Relaxed structures: amorphous SiO2/HfO2 with an oxide layer of 75% Sn and 25% Ta

Each slab has the added oxide between SiO2 below and HfO2 above. Learned potentials melted, quenched and relaxed it. DFT then relaxed only its middle, for up to 12 steps.

A slab (Hf24O113Si24Sn6Ta2), relaxed in r2SCAN:
169
Lattice="10.5 0 0 0 10.5 0 0 0 29" pbc="T T F"
O 4.976 3.59 5.055
O 7.311 4.863 5.107
O 5.118 6.359 5.115
O 6.064 8.851 5.168
O 5.819 0.955 5.256
O 8.28 0.032 5.388
O 0.345 1.408 5.434
O 8.697 2.614 5.361
O 3.318 1.573 5.534
Si 5.746 4.946 5.572
Si 4.845 2.131 5.807
Si 5.002 7.804 5.845
O 3.46 8.271 5.771
Si 6.719 10.214 5.792
Si 9.296 1.217 5.937
Si 8.514 4.124 5.919
O 9.864 5.05 5.865
Si 1.825 1.175 6.112
O 1.703 10.051 6.117
O 1.164 7.209 6.322
Si 2.095 8.552 6.597
Si 0.31 5.913 6.896
O 5.679 4.941 7.204
O 5.481 2.404 7.317
O 1.847 2.175 7.399
O 7.958 3.794 7.416
O 5.318 7.782 7.445
O 6.62 9.999 7.429
O 9.252 0.925 7.567
O 1.253 4.799 7.629
Si 6.4 3.652 7.888
O 9.771 6.56 7.922
O 2.117 8.838 8.196
Si 1.799 3.466 8.378
Si 5.643 9.071 8.379
O 8.858 8.914 8.596
O 4.357 10.012 8.696
Si 8.982 0.027 8.873
Si 9.466 7.503 9.239
Si 2.83 9.85 9.232
O 2.364 0.878 9.296
O 3.087 3.844 9.288
O 0.684 2.888 9.435
O 6.394 3.612 9.457
O 10.328 0.297 9.75
O 7.711 0.632 9.68
O 6.223 8.512 9.802
Si 0.999 1.373 9.987
O 8.569 6.579 10.242
O 0.182 7.923 10.231
O 3.625 6.079 10.571
Si 3.438 4.471 10.744
O 2.283 9.369 10.661
Si 6.304 3.651 11.053
O 9.593 4.23 11.157
Si 7.316 0.779 11.253
O 4.731 3.773 11.397
Si 1.07 8.603 11.401
Si 5.869 8.741 11.396
O 1.26 1.621 11.547
Si 8.618 5.506 11.481
O 6.925 2.289 11.641
O 7.097 4.933 11.593
O 4.307 8.403 11.613
O 6.066 10.329 11.626
Si 3.455 7.08 11.845
O 2.273 4.325 11.905
O 8.6 0.269 12.036
Sn 0.441 3.261 12.174
O 1.891 7.392 12.161
O 0.34 9.583 12.446
O 6.589 7.85 12.539
O 9.088 6.093 12.915
Si 9.74 0.084 13.152
O 4.042 6.287 13.167
O 10.095 1.698 13.522
O 0.723 4.14 13.903
Sn 2.511 5.059 14.013
Sn 5.864 6.966 14.193
O 6.534 5.146 14.419
O 9.179 9.882 14.442
Sn 8.452 5.51 14.704
O 1.861 1.835 15.012
O 2.057 6.595 15.119
O 3.711 4.083 15.181
O 7.727 7.366 15.183
Ta 0.11 2.52 15.38
O 9.057 3.806 15.387
O 4.924 7.658 15.782
Sn 8.634 8.979 16.079
O 7.196 0.035 16.335
Hf 3.117 2.6 16.343
O 10.236 7.908 16.444
O 10.244 1.08 16.487
O 1.049 3.804 16.47
O 4.576 1.202 16.644
Sn 3.197 7.071 16.62
Ta 6.055 0.603 17.637
O 2.475 8.628 17.653
O 7.755 8.581 17.881
O 4.082 3.331 18.028
O 1.876 6.008 17.976
O 1.877 2.252 18.106
O 6.664 2.491 18.111
O 4.449 6.174 18.074
O 7.01 5.877 18.163
O 9.838 5.863 18.203
Hf 0.501 7.636 18.276
O 5.087 9.49 18.269
O 9.693 2.639 18.402
Hf 0.57 4.264 18.449
O 10.154 9.537 18.419
Hf 0.35 0.902 18.473
Hf 6.015 7.639 18.549
Hf 5.791 4.286 18.569
O 7.312 0.467 19.311
O 1.979 0.402 19.646
Hf 3.306 9.403 19.575
Hf 3.214 2.422 19.683
Hf 8.216 2.367 19.706
Hf 8.467 5.891 19.723
Hf 3.096 6.029 19.748
Hf 8.541 9.343 19.696
O 2.017 4.235 19.868
O 2.021 7.748 19.947
O 7.259 4.149 19.983
O 4.482 0.857 20.05
O 9.794 7.628 20.078
O 4.579 7.679 20.124
O 7.239 7.69 20.11
O 9.671 0.783 20.185
O 4.588 4.313 20.2
O 9.806 4.314 20.213
O 3.379 2.479 21.815
O 8.63 2.475 21.814
O 3.381 5.972 21.81
O 8.628 5.977 21.81
O 3.378 9.488 21.807
O 8.627 9.487 21.806
O 0.654 2.477 22.014
O 5.904 2.474 22.004
O 0.651 5.974 22.007
O 5.902 5.97 22.011
O 0.652 9.478 22.004
O 5.901 9.473 22.007
Hf 4.785 0.724 22.296
Hf 10.035 0.727 22.299
Hf 4.786 4.22 22.301
Hf 10.038 4.223 22.302
Hf 4.791 7.722 22.297
Hf 10.039 7.727 22.294
Hf 2.122 2.475 23.401
Hf 7.369 2.471 23.397
Hf 2.124 5.974 23.393
Hf 7.374 5.971 23.395
Hf 2.123 9.479 23.391
Hf 7.374 9.475 23.393
O 0.97 0.724 23.825
O 3.412 0.727 23.77
O 6.218 0.724 23.822
O 8.661 0.723 23.771
O 0.973 4.228 23.828
O 3.414 4.226 23.773
O 6.221 4.219 23.826
O 8.661 4.226 23.77
O 0.977 7.726 23.816
O 3.415 7.727 23.763
O 6.227 7.722 23.822
O 8.666 7.728 23.763

A slab (Hf24O113Si24Sn6Ta2), relaxed in r2SCAN:
169
Lattice="10.5 0 0 0 10.5 0 0 0 30" pbc="T T F"
O 4.485 0.013 5.033
O 4.401 7.62 5.096
O 4.502 2.638 5.58
Si 3.951 9.093 5.632
O 2.312 8.982 5.673
O 3.802 5.15 5.775
Si 5.057 1.201 6.03
O 6.688 1.162 6.195
O 2.048 3.235 6.407
Si 3.596 3.694 6.424
Si 4.222 6.594 6.377
O 0.42 6.954 6.81
Si 1.615 8.083 6.883
O 10.227 4.294 7.033
O 8.996 0.065 7.082
O 5.656 6.439 7.119
O 4.698 9.013 7.096
O 8.428 6.353 7.309
O 2.917 7.122 7.291
Si 7.608 0.792 7.511
O 4.47 0.941 7.547
Si 0.862 3.185 7.508
Si 9.959 5.845 7.549
O 0.477 1.61 7.691
O 0.916 9.347 7.683
Si 10.395 0.1 7.944
O 4.059 3.789 7.971
Si 6.963 6.134 8.011
Si 5.059 10.08 8.244
O 6.933 4.547 8.302
O 8.03 2.126 8.383
O 6.671 10.283 8.41
O 1.39 3.783 8.934
Si 7.209 3.247 9.192
O 10.182 5.711 9.175
O 6.907 7.132 9.271
O 5.8 2.564 9.534
Si 4.304 3.187 9.493
O 4.046 9.878 9.466
O 9.991 10.448 9.521
Si 0.745 4.793 10.03
O 3.459 1.918 10.075
O 0.877 8.353 10.404
Si 3.321 0.386 10.546
O 7.986 3.663 10.528
O 4.24 4.358 10.636
O 1.718 5.878 10.747
Si 0.39 9.859 10.742
O 1.743 0.233 10.8
Si 6.882 7.38 10.859
O 0.219 3.778 11.163
O 5.385 7.955 11.151
O 7.986 8.446 11.4
Si 1.394 7.275 11.502
O 7.319 6.012 11.571
Sn 7.931 0.147 11.851
Si 7.599 4.454 11.899
O 4.055 10.23 11.857
O 2.82 7.855 12.127
Si 4.266 8.631 12.095
O 9.965 9.909 12.096
Si 4.612 4.399 12.244
O 6.174 3.916 12.42
O 0.253 7.149 12.619
Si 10.399 3.641 12.746
O 8.864 4.199 12.857
O 3.771 3.252 13.035
O 4.33 5.788 12.989
Sn 9.131 8.158 13.236
O 10.447 2.104 13.315
O 1.006 4.448 13.583
O 4.796 8.491 13.633
O 7.641 9.679 13.674
O 5.084 1.192 13.952
O 8.255 6.63 14.159
Si 4.326 2.534 14.376
Hf 3.663 6.948 14.518
Hf 5.709 10.033 14.79
Si 0.034 1.544 14.863
O 1.226 0.468 15.128
O 2.045 7.971 15.11
O 9.797 8.553 15.119
O 9.137 0.888 15.24
O 5.391 3.436 15.202
O 3.012 2.415 15.377
O 8.049 4.03 15.418
Sn 1.566 4.126 15.459
O 3.115 5.288 15.55
O 0.418 5.938 15.723
Sn 8.916 5.744 15.818
O 0.183 2.821 15.895
O 4.095 10 15.9
O 6.905 8.628 15.998
O 6.721 0.572 16.19
O 4.574 7.063 16.266
Hf 8.548 9.859 16.252
Ta 0.735 7.819 16.434
Sn 2.629 0.648 16.539
Ta 6.522 4.015 16.58
O 7.143 5.948 16.87
O 0.018 9.468 17.296
O 9.543 7.083 17.383
Hf 6.096 7.665 17.496
O 1.874 4.274 17.588
O 5.051 4.646 17.62
Hf 3.423 5.635 17.611
O 6.994 2.736 17.795
O 9.343 4.565 17.753
O 1.978 7.239 17.82
O 4.088 1.476 17.926
O 1.238 1.476 18.018
Hf 6.064 0.983 18.053
O 8.298 0.07 18.187
O 2.558 9.858 18.295
O 5.806 9.478 18.535
Hf 0.298 3.434 18.609
O 4.46 7.123 18.844
O 7.734 7.866 18.814
Hf 10.198 0.121 18.979
Hf 8.8 6.071 19.103
Hf 2.808 1.086 19.498
O 6.971 5.495 19.514
Hf 2.796 8.305 19.599
O 9.803 1.977 19.764
O 10.366 4.885 20.012
O 6.528 1.02 20.07
O 3.878 4.8 20.083
Hf 7.175 9.514 20.113
O 1.718 2.834 20.223
O 1.065 7.964 20.366
O 9.177 9.593 20.418
Sn 5.306 6.168 20.479
O 1.142 0.22 20.553
O 3.542 9.93 20.712
O 4.135 1.955 20.761
O 9.179 6.863 21.101
O 6.471 7.852 21.089
O 3.666 7.214 21.37
Hf 3.149 3.637 21.552
Hf 0.327 1.801 21.663
Hf 5.735 1.637 21.947
Hf 10.366 8.689 21.913
Hf 10.461 5.333 22.011
O 6.312 5.48 22.076
O 6.516 10.188 22.141
O 1.971 5.058 22.286
Hf 2.875 10.467 22.521
O 10.065 3.392 22.567
Hf 7.737 7.01 22.603
O 10.023 0.224 22.664
O 2.123 1.895 22.694
O 4.757 3.519 22.795
O 1.589 9.022 22.825
O 7.545 2.099 22.859
O 0.503 6.933 23.073
Hf 2.594 7.091 23.076
O 8.679 8.69 23.22
O 4.591 0.71 23.345
O 8.801 5.432 23.309
Hf 8.313 0.348 23.779
Hf 5.398 5.232 23.818
O 3.711 8.824 23.777
Hf 5.631 9.275 23.758
O 6.196 7.303 23.929
Hf 8.437 3.475 23.994
O 3.644 5.964 24.321
O 6.783 4.234 24.793
O 9.036 1.819 24.898
O 6.871 10.156 24.949

A slab (Hf24O113Si24Sn6Ta2), relaxed in r2SCAN:
169
Lattice="10.5 0 0 0 10.5 0 0 0 29" pbc="T T F"
O 0.985 2.749 5.041
O 1.237 5.369 5.168
O 4.037 5.784 5.239
O 2.121 0.061 5.415
O 10.129 0.573 5.416
O 2.299 7.861 5.393
O 9.185 4.072 5.624
Si 0.334 4.105 5.738
O 6.572 4.59 5.727
Si 2.515 6.272 5.716
O 8.583 8.67 5.721
Si 1.067 1.28 5.75
O 7.373 2.01 5.803
O 6.233 7.219 5.787
Si 5.492 5.781 6.053
Si 7.741 3.559 6.255
Si 1.964 9.177 6.29
Si 9.562 9.841 6.329
O 6.373 9.893 6.26
Si 7.108 8.425 6.419
Si 7.122 0.737 6.818
O 0.416 9.106 6.84
O 8.574 0.166 7.345
O 1.441 1.63 7.319
O 0.587 4.054 7.339
O 2.531 6.176 7.334
O 5.068 5.57 7.613
O 2.905 9.26 7.616
O 7.752 3.458 7.91
O 3.155 3.699 7.884
O 7.347 8.009 7.979
O 6.284 1.317 8.075
Si 1.657 3.068 8.056
Si 3.575 5.255 8.168
Si 6.908 2.597 8.924
Sn 3.21 10.378 9.149
Si 7.512 7.215 9.434
O 5.558 3.23 9.507
O 7.391 5.68 9.526
O 4.815 9.393 9.521
O 1.321 2.873 9.636
O 3.186 5.548 9.694
O 9.068 7.726 9.867
O 1.476 9.889 9.906
O 7.915 2.279 10.172
O 3.742 1.413 10.277
O 1.094 6.913 10.661
O 6.538 7.927 10.676
Si 4.814 2.536 10.752
Si 2.636 6.414 10.928
Si 5.061 8.536 10.856
Si 10.128 7.5 10.992
O 3.731 7.577 11.111
Si 0.827 2.701 11.169
O 0.298 1.176 11.409
O 4.099 3.785 11.424
O 10.293 3.946 11.437
Si 0.908 10.166 11.38
Si 7.558 2.402 11.747
O 10.339 8.941 11.78
O 5.963 2.082 11.851
O 9.333 6.446 12.195
O 4.849 9.496 12.186
O 2.498 5.555 12.307
O 1.894 2.918 12.368
O 2.142 10.031 12.416
O 8.387 1.197 12.471
O 7.99 3.854 12.451
Si 3.042 4.043 12.587
Si 9.402 4.679 12.562
Si 3.543 9.701 13.105
O 7.616 9.339 13.683
Si 8.447 0.284 13.777
Sn 8.4 7.531 13.881
O 3.819 3.855 13.979
O 3.249 8.287 13.952
O 9.96 4.845 14.065
O 3.804 0.36 14.181
O 9.959 10.279 14.27
O 6.823 6.626 14.455
O 7.748 1.202 14.949
O 9.929 7.542 15.134
Ta 3.272 7.513 15.631
O 1.986 5.773 15.693
Sn 3.452 4.381 15.798
O 4.583 6.136 15.763
Hf 3.181 1.029 15.908
Ta 0.012 9.451 15.917
Hf 10.342 5.503 15.992
O 1.399 0.184 16.073
O 2.221 2.787 16.055
Sn 6.568 5.558 16.105
O 5.452 3.838 16.215
O 8.461 5.177 16.317
O 1.577 8.209 16.275
Sn 6.886 0.176 16.378
O 8.581 9.473 16.439
O 5.157 1.098 16.526
O 4.313 8.794 16.496
O 0.067 4.278 17.678
O 7.251 1.432 17.917
O 3.446 4.139 17.893
O 6.609 6.709 17.886
O 10.298 6.782 17.884
O 6.614 9.319 17.896
O 10.413 9.251 17.945
O 3.309 1.56 17.969
O 10.405 1.773 18.009
O 3.24 6.877 18.033
Hf 5.248 2.905 18.146
O 6.992 3.944 18.193
Hf 1.559 2.796 18.273
Hf 8.538 8.274 18.315
Sn 1.464 8.035 18.361
Hf 8.779 2.759 18.479
Hf 4.882 8.277 18.514
O 2.913 9.295 18.82
Hf 6.921 5.435 19.609
Hf 3.39 5.456 19.577
Hf 10.394 5.492 19.554
Hf 6.96 0.277 19.681
Hf 3.436 0.511 19.698
O 1.626 4.396 19.708
O 5.104 4.377 19.709
O 8.783 4.357 19.799
O 8.4 9.468 19.762
O 5.178 1.718 19.889
O 8.548 6.864 19.886
O 5.141 9.698 19.879
O 1.865 1.739 20.035
O 5.072 6.906 20.018
O 1.507 6.963 20.043
O 8.365 1.767 20.111
O 3.355 0.525 21.724
O 6.864 0.528 21.722
O 10.365 0.528 21.718
O 3.353 5.777 21.726
O 6.862 5.782 21.722
O 10.359 5.781 21.729
O 3.357 3.049 21.924
O 6.86 3.053 21.914
O 10.358 3.055 21.916
O 3.367 8.302 21.921
O 6.867 8.305 21.913
O 10.37 8.303 21.921
Hf 1.606 1.935 22.207
Hf 5.11 1.937 22.209
Hf 8.612 1.937 22.203
Hf 1.616 7.186 22.214
Hf 5.116 7.188 22.208
Hf 8.616 7.188 22.209
Hf 3.358 4.52 23.309
Hf 6.861 4.522 23.303
Hf 10.359 4.521 23.309
Hf 3.368 9.771 23.31
Hf 6.869 9.77 23.304
Hf 10.369 9.773 23.305
O 1.611 0.56 23.679
O 5.113 0.562 23.678
O 8.62 0.562 23.673
O 1.604 3.369 23.736
O 5.112 3.373 23.734
O 8.608 3.371 23.732
O 1.61 5.81 23.686
O 5.109 5.812 23.675
O 8.607 5.814 23.681
O 1.621 8.618 23.741
O 5.123 8.621 23.736
O 8.616 8.621 23.734

A slab (Hf24O113Si24Sn6Ta2), relaxed in r2SCAN:
169
Lattice="10.5 0 0 0 10.5 0 0 0 29" pbc="T T F"
O 5.09 1.649 5.025
O 2.459 2.173 5.041
O 3.092 10.142 5.008
O 7.808 2.2 5.29
O 2.63 7.328 5.314
Si 3.602 1.123 5.51
O 10.441 2.784 5.605
O 6.095 4.151 5.551
Si 6.279 2.517 5.742
O 2.141 4.635 5.698
O 9.418 0.23 5.768
O 0.182 6.115 5.76
Si 1.507 3.139 5.937
Si 3.26 8.761 5.858
Si 9.194 1.832 6.066
Si 1.749 6.162 6.09
O 4.846 8.746 6.081
O 8.343 5.433 6.197
O 9.32 8.074 6.325
Si 6.777 5.261 6.542
O 6.265 6.781 6.497
O 7.219 9.412 6.62
Si 9.443 6.507 6.696
Si 8.832 9.543 6.721
Si 6.088 8.315 6.987
O 3.617 1.126 7.141
O 6.202 2.205 7.341
O 2.619 8.9 7.336
O 1.699 2.822 7.532
O 8.988 1.961 7.691
O 1.749 6.509 7.698
O 6.53 4.688 8.042
Si 3.077 2.262 8.168
O 9.324 9.931 8.22
O 4.138 3.494 8.268
O 9.465 6.393 8.328
Si 5.746 3.326 8.419
Si 2.61 7.685 8.41
O 5.972 8.357 8.62
O 3.969 6.852 8.724
Si 8.672 0.804 8.793
O 7.122 0.381 8.989
O 2.8 1.605 9.631
Si 6.134 9.738 9.579
O 1.879 8.327 9.652
O 6.394 2.891 9.816
O 4.675 10.386 9.807
Si 9.224 6.105 9.974
O 9.43 1.211 10.146
O 8.219 4.828 10.214
Si 4.218 6.181 10.224
O 5.484 5.156 10.381
O 2.785 5.473 10.513
O 0.206 5.754 10.476
Si 3.603 0.694 10.725
Si 6.8 4.233 10.657
O 6.73 9.448 11.046
O 8.628 7.161 11.117
Si 1.632 8.868 11.138
O 0.163 9.537 11.177
Si 1.501 5.931 11.405
Si 9.938 0.444 11.462
O 4.483 7.153 11.489
O 2.683 10.062 11.465
O 4.224 1.693 11.854
O 1.639 7.48 11.995
O 6.8 3.503 12.137
O 0.433 1.413 12.295
O 8.688 0.212 12.437
Si 7.23 9.99 12.488
O 1.399 4.909 12.637
Si 8.131 7.138 12.725
O 6.907 6.048 12.846
Ta 5.539 2.516 13.049
O 6.312 0.701 13.096
O 4.282 4.173 13.113
Sn 4.994 6.237 13.171
O 7.508 8.578 13.234
O 9.286 6.724 13.767
Ta 0.316 1.873 14.104
Sn 2.528 4.422 14.167
O 4.638 7.905 14.179
O 9.369 3.012 14.259
O 2.053 2.523 14.399
O 6.168 2.95 14.793
O 0.428 0.323 15.065
O 3.833 5.594 15.127
O 1.238 7.8 15.227
O 1.05 5.08 15.337
Sn 3.219 7.511 15.5
Hf 10.135 6.419 15.569
Sn 7.918 3.267 15.679
O 8.551 5.084 16.201
O 3.036 9.288 16.321
O 8.564 1.61 16.39
O 9.535 8.376 16.451
Hf 0.832 9.45 16.482
O 3.704 6.884 17.494
O 10.294 6.272 17.775
O 4.623 3.419 18.033
O 7.333 3.449 17.96
O 1.419 8.145 18.021
O 9.984 10.408 17.995
O 2.001 0.231 18.084
O 4.549 0.104 18.232
O 9.851 3.384 18.177
O 2.133 3.503 18.176
O 7.618 7.013 18.229
Sn 8.646 8.775 18.246
O 7.388 10.369 18.198
Sn 3.458 5.07 18.346
Hf 3.331 8.924 18.349
Hf 8.719 1.627 18.366
Hf 8.749 5.105 18.373
Hf 3.449 1.781 18.59
O 4.982 8.511 19.506
Hf 6.094 3.475 19.586
O 5.018 5.378 19.582
Hf 0.707 6.953 19.554
Hf 0.71 3.452 19.662
Hf 6.266 6.997 19.744
Hf 0.761 10.397 19.686
Hf 6.029 10.449 19.665
O 10.02 8.601 19.808
O 10.192 1.632 19.892
O 2.22 5.466 19.933
O 4.922 1.805 19.982
O 7.424 1.772 20.037
O 10.123 5.206 19.992
O 7.46 5.148 20.095
O 2.194 1.771 20.156
O 7.402 8.773 20.177
O 2.271 8.897 20.165
O 1.059 0.02 21.775
O 6.308 0.015 21.787
O 1.054 3.516 21.776
O 6.304 3.51 21.789
O 1.056 7.018 21.777
O 6.306 7.006 21.789
O 3.588 0.015 21.971
O 8.837 0.013 21.981
O 3.584 3.519 21.973
O 8.831 3.51 21.989
O 3.586 7.018 21.973
O 8.834 7.012 21.984
Hf 2.471 1.766 22.255
Hf 7.72 1.76 22.276
Hf 2.47 5.267 22.257
Hf 7.72 5.261 22.275
Hf 2.471 8.767 22.257
Hf 7.723 8.762 22.271
Hf 5.054 0.013 23.368
Hf 10.312 0.014 23.366
Hf 5.053 3.515 23.37
Hf 10.312 3.511 23.368
Hf 5.053 7.014 23.37
Hf 10.31 7.013 23.367
O 1.107 1.767 23.733
O 6.35 1.761 23.748
O 1.106 5.265 23.734
O 6.351 5.259 23.748
O 1.105 8.769 23.732
O 6.349 8.763 23.738
O 3.907 1.766 23.784
O 9.164 1.76 23.801
O 3.907 5.268 23.789
O 9.165 5.265 23.797
O 3.906 8.765 23.792
O 9.164 8.765 23.797

A slab (Hf24O113Si24Sn6Ta2), relaxed in r2SCAN:
169
Lattice="10.5 0 0 0 10.5 0 0 0 30" pbc="T T F"
O 4.387 8.602 5.497
O 2.157 7.042 5.638
O 7.006 9.18 5.663
O 1.742 9.541 5.716
O 4.971 0.527 5.908
O 9.665 8.575 5.925
Si 2.89 8.423 6.073
Si 5.517 9.542 6.214
O 10.315 5.756 6.317
O 10.125 0.453 6.445
O 5.868 2.868 6.352
O 2.182 4.626 6.377
O 7.888 6.806 6.421
O 8.047 4.34 6.522
Si 8.16 8.385 6.496
Si 0.329 9.527 6.535
Si 1.388 6 6.615
O 3.144 2.26 6.66
Si 4.702 1.822 6.819
O 0.4 2.81 6.836
Si 8.85 5.644 6.986
Si 1.938 3.24 7.14
Si 7.188 3.207 7.244
Si 9.874 1.693 7.417
O 8.286 2.009 7.399
O 3.113 8.473 7.69
O 5.635 9.435 7.827
O 1.496 6.551 8.146
O 8.072 8.752 8.091
O 0.643 9.047 8.073
O 4.987 1.571 8.411
O 8.966 5.626 8.609
Si 1.843 8.073 8.614
O 1.97 3.516 8.725
O 6.578 3.609 8.713
O 10.328 1.296 8.902
Si 6.776 9.222 8.954
Si 5.398 2.762 9.453
O 7.211 0.115 9.681
O 4.262 3.794 9.849
Si 2.716 4.2 10.019
O 6.238 8.275 10.147
Si 9.169 5.348 10.189
O 2.069 8.331 10.166
Si 0.44 0.891 10.316
O 2.554 5.774 10.307
O 2.041 0.517 10.408
O 8.899 3.755 10.546
O 5.82 2.042 10.835
O 0.06 5.825 10.828
O 0.001 9.908 10.915
O 7.922 6.062 10.957
Si 6.79 0.784 11.085
Si 1.601 9.56 11.08
O 0.072 1.981 11.434
O 1.991 3.844 11.446
Si 9.142 2.626 11.651
Si 1.506 5.47 11.684
Si 5.887 8.571 11.709
O 8.074 1.436 11.818
O 4.398 8.103 12.019
O 6.108 10.153 12.017
Si 7.409 6.219 12.46
O 2.29 6.616 12.649
O 2.115 9.263 12.567
O 6.885 7.722 12.672
O 6.168 5.176 12.823
Si 3.067 7.977 12.931
O 0.61 5.019 13.128
O 9.057 3.284 13.182
O 8.588 5.885 13.525
Si 9.716 4.75 13.743
O 4.15 3.145 14.33
Ta 5.579 4.357 14.415
O 3.508 8.201 14.484
O 10.306 1.152 14.873
Sn 8.611 2.268 15.048
O 7.07 3.562 15.071
O 7.273 0.79 15.188
O 9.729 4.252 15.306
O 4.998 5.696 15.542
O 4.366 0.382 15.883
Sn 3.643 2.135 15.98
O 1.9 4.908 16.112
Hf 3.598 9.067 16.205
O 1.728 9.939 16.363
Ta 0.247 0.548 16.575
O 1.848 2.125 16.816
Sn 0.131 5.235 16.826
O 9.249 9.866 16.832
Sn 7.209 10.167 16.78
O 9.245 2.179 16.937
Hf 3.564 5.466 16.933
O 9.291 6.668 16.869
O 5.68 8.796 16.917
O 4.917 3.325 17.005
O 2.655 7.363 17.048
O 7.091 1.113 18.308
O 0.136 3.886 18.506
O 0.309 1.177 18.587
O 3.107 4.258 18.57
O 0.604 6.376 18.558
O 4.339 6.414 18.559
O 7.249 6.584 18.647
Hf 9.139 7.614 18.594
O 7.519 9.086 18.64
O 3.8 1.551 18.727
O 3.717 9.128 18.683
Sn 5.607 2.517 18.814
O 7.32 3.71 18.779
O 0.353 8.906 18.776
Hf 1.984 2.505 18.933
Hf 8.994 2.532 18.886
Hf 5.714 7.842 18.932
Sn 2.078 7.826 18.968
Hf 3.798 0.017 20.219
Hf 0.376 5.15 20.236
Hf 7.331 5.243 20.185
Hf 3.891 5.25 20.244
O 9.155 6.314 20.206
Hf 0.259 10.319 20.232
Hf 7.339 10.385 20.24
O 8.977 1.084 20.294
O 2.016 1.041 20.398
O 5.631 1.068 20.381
O 2.19 6.378 20.437
O 5.398 3.78 20.471
O 9.148 3.803 20.638
O 5.639 6.352 20.6
O 5.613 9.046 20.591
O 1.921 3.73 20.672
O 2.07 9.065 20.681
O 9.057 9.07 20.697
O 0.31 4.924 22.325
O 3.81 4.924 22.326
O 7.312 4.921 22.325
O 0.318 10.175 22.32
O 3.817 10.17 22.321
O 7.312 10.173 22.323
O 0.311 2.398 22.518
O 3.814 2.396 22.512
O 7.309 2.396 22.516
O 0.308 7.647 22.519
O 3.811 7.645 22.522
O 7.316 7.643 22.513
Hf 2.062 3.514 22.805
Hf 5.56 3.515 22.807
Hf 9.06 3.513 22.807
Hf 2.061 8.761 22.804
Hf 5.564 8.761 22.805
Hf 9.061 8.763 22.804
Hf 0.313 0.926 23.905
Hf 3.814 0.926 23.903
Hf 7.31 0.928 23.907
Hf 0.306 6.176 23.91
Hf 3.808 6.175 23.912
Hf 7.312 6.177 23.909
O 2.065 2.072 24.328
O 5.559 2.076 24.334
O 9.059 2.076 24.334
O 2.059 4.88 24.28
O 5.558 4.883 24.282
O 9.059 4.883 24.28
O 2.055 7.322 24.334
O 5.564 7.324 24.332
O 9.057 7.328 24.339
O 2.066 10.13 24.276
O 5.565 10.133 24.278
O 9.065 10.136 24.272
